Relaxed structures: P-3m1 CaI2(0001) on Fm-3m Mg2Si(111)

1 cell of CaI2(0001) on 1 of Mg2Si(111), with [1-210] along [10-1]; the film is strained by −0.1% and −0.1% in the plane and −0.2% along its normal. The learned potential PET-MAD placed the film on the substrate, for up to three pairs of terminations. DFT then relaxed up to 6 Å on each side of the interface, with the rest of the substrate held and the rest of the film rigid, and the same atoms of each slab alone.

The interface (3 Ca, 6 I, 14 Mg and 7 Si atoms), relaxed in r2SCAN+rVV10:
30
Lattice="4.4702 0 0 -2.2351 3.8713 0 0 0 57.6" pbc="T T F"
Mg 0 2.584 6.886
Si 0 0.001 7.565
Mg 2.236 1.291 8.556
Mg 0.001 0.001 10.335
Si 2.236 1.291 11.268
Mg 0 2.581 12.164
Mg 2.235 1.29 13.989
Si 0 2.581 14.902
Mg 0 0 15.814
Mg 0 2.581 17.639
Si 0 0 18.551
Mg 2.235 1.29 19.464
Mg 0 0 21.289
Si 2.235 1.29 22.201
Mg 0 2.581 23.114
Mg 2.235 1.29 24.939
Si 0 2.581 25.843
Mg -2.235 3.87 26.777
Mg -0.004 2.582 28.57
Si 4.466 0.001 29.547
Mg 2.232 1.29 30.235
I 2.215 1.271 33.419
Ca 2.215 3.852 35.184
I -0.022 2.562 36.94
I 2.225 1.265 40.338
Ca 2.225 3.846 42.114
I -0.01 2.555 43.89
I 2.224 1.264 47.356
Ca 2.228 3.84 49.136
I -0.009 2.552 50.906

The strained slab of P-3m1 CaI2(0001) alone (3 Ca and 6 I atoms), relaxed in r2SCAN+rVV10:
9
Lattice="4.4702 0 0 -2.2351 3.8713 0 0 0 30.72" pbc="T T F"
I 2.224 1.266 6.576
Ca 2.225 3.847 8.347
I -0.009 2.559 10.124
I 2.226 1.265 13.576
Ca 2.226 3.846 15.352
I -0.009 2.556 17.128
I 2.225 1.264 20.594
Ca 2.228 3.84 22.374
I -0.008 2.552 24.144
